Relaxed point defects in YGe64 (P-43m)

Each is one defect in a periodic cell, named by the atoms that it adds and removes. Nearby atoms may have rearranged, and its site needn't be the most stable one. Unless it was free, the lattice is the bulk crystal's, which may come from another functional.

One interstitial Ne atom (Ge64NeY), relaxed in r2SCAN with the lattice free:
66
Lattice="11.4954 0.0501 0.0718 0.0501 11.4474 0.0501 0.0718 0.0501 11.4954" pbc="T T T"
Ge 2.95 0.015 0.062
Ge 8.632 5.774 0.115
Ge 0.312 3.019 0.293
Ge 7.207 1.478 1.455
Ge 4.399 4.373 1.47
Ge 1.497 7.173 1.478
Ge 7.213 7.206 1.512
Ge 4.397 10.024 1.526
Ge 10.149 4.394 1.595
Ge 9.991 9.997 1.563
Ge 1.745 1.573 1.726
Ge 0.081 0.015 2.932
Ge 5.773 0.054 2.888
Ge 8.681 2.897 2.91
Ge 0.058 5.77 2.924
Ge 5.822 5.765 2.939
Ge 2.942 8.599 2.923
Ge 8.622 8.587 3.012
Ge 3.076 3.036 3.057
Ge 4.397 1.474 4.378
Ge 10.103 1.496 4.377
Ge 7.253 4.323 4.355
Ge 1.488 4.373 4.38
Ge 4.384 7.188 4.366
Ge 10.136 7.217 4.408
Ge 1.545 10.024 4.378
Ge 7.234 10.084 4.386
Ge 0.05 2.889 5.738
Ge 0.075 8.583 5.745
Ge 2.906 0.054 5.754
Ge 5.795 2.913 5.776
Ge 2.958 5.765 5.803
Ge 8.684 5.776 5.789
Ge 5.821 8.626 5.803
Ge 8.697 11.488 5.805
Ge 7.164 1.441 7.146
Ge 1.473 1.478 7.188
Ge 4.373 4.323 7.235
Ge 10.128 4.381 7.22
Ge 1.53 7.206 7.195
Ge 7.253 7.19 7.235
Ge 10.097 10.003 7.199
Ge 4.405 10.084 7.215
Ge 8.506 2.94 8.488
Ge 11.512 11.439 8.536
Ge 0.134 5.774 8.614
Ge 3.03 8.587 8.604
Ge 2.928 2.897 8.662
Ge 5.807 5.776 8.665
Ge 8.698 8.608 8.679
Ge 5.824 11.488 8.678
Ge 9.822 1.399 9.803
Ge 1.582 9.997 9.973
Ge 4.396 1.496 10.085
Ge 1.614 4.394 10.13
Ge 7.239 4.381 10.11
Ge 4.426 7.217 10.118
Ge 10.154 7.231 10.135
Ge 7.217 10.003 10.078
Ne 10.179 4.157 10.16
Y 11.535 0.399 11.517
Ge 5.829 2.939 11.526
Ge 3.014 5.82 11.535
Ge 8.555 11.439 11.494
Ge 5.836 8.633 11.552
Ge 11.601 8.638 11.582
